Relaxed crystal structures

ZrOsSb (F-43m), relaxed in r2SCAN:
{"group": "F-43m", "cell": {"a": 6.346}, "sites": [["Zr", "4a", 0, 0, 0], ["Sb", "4b", 0.5, 0.5, 0.5], ["Os", "4c", 0.25, 0.25, 0.25]]}

Zr3Os (Cmcm), relaxed in r2SCAN:
{"group": "Cmcm", "cell": {"a": 3.323, "b": 11.186, "c": 9.139}, "sites": [["Zr", "4c", 0, 0.4304, 0.25], ["Zr", "8f", 0, 0.1353, 0.0537], ["Os", "4c", 0, 0.7355, 0.25]]}

ZrCoOsGa (F-43m), relaxed in r2SCAN:
{"group": "F-43m", "cell": {"a": 6.181}, "sites": [["Zr", "4a", 0, 0, 0], ["Ga", "4b", 0.5, 0.5, 0.5], ["Os", "4c", 0.25, 0.25, 0.25], ["Co", "4d", 0.75, 0.75, 0.75]]}

ZrOsIrGa (F-43m), relaxed in r2SCAN:
{"group": "F-43m", "cell": {"a": 6.308}, "sites": [["Zr", "4a", 0, 0, 0], ["Ga", "4b", 0.5, 0.5, 0.5], ["Os", "4c", 0.25, 0.25, 0.25], ["Ir", "4d", 0.75, 0.75, 0.75]]}

Zr2OsPt (Amm2), relaxed in r2SCAN:
{"group": "Amm2", "cell": {"a": 4.448, "b": 3.313, "c": 10.099}, "sites": [["Zr", "2a", 0, 0, 0.14], ["Os", "2a", 0, 0, 0.4027], ["Zr", "2b", 0.5, 0, 0.8539], ["Pt", "2b", 0.5, 0, 0.5841]]}

Zr2OsPt (Cmcm), no spin, relaxed in r2SCAN:
{"group": "Cmcm", "cell": {"a": 3.319, "b": 19.763, "c": 4.494}, "sites": [["Zr", "4c", 0, 0.0575, 0.25], ["Zr", "4c", 0, 0.8101, 0.25], ["Os", "4c", 0, 0.4394, 0.25], ["Pt", "4c", 0, 0.6695, 0.25]]}

Zr4Os3 (I4/mmm), no spin, relaxed in r2SCAN:
{"group": "I4/mmm", "cell": {"a": 3.281, "c": 23.639}, "sites": [["Os", "2a", 0, 0, 0], ["Os", "4e", 0, 0, 0.1388], ["Zr", "4e", 0, 0, 0.4308], ["Zr", "4e", 0, 0, 0.2931]]}

Zr2CoOs (Fm-3m), relaxed in r2SCAN:
{"group": "Fm-3m", "cell": {"a": 6.501}, "sites": [["Os", "4a", 0, 0, 0], ["Co", "4b", 0.5, 0.5, 0.5], ["Zr", "8c", 0.25, 0.25, 0.25]]}
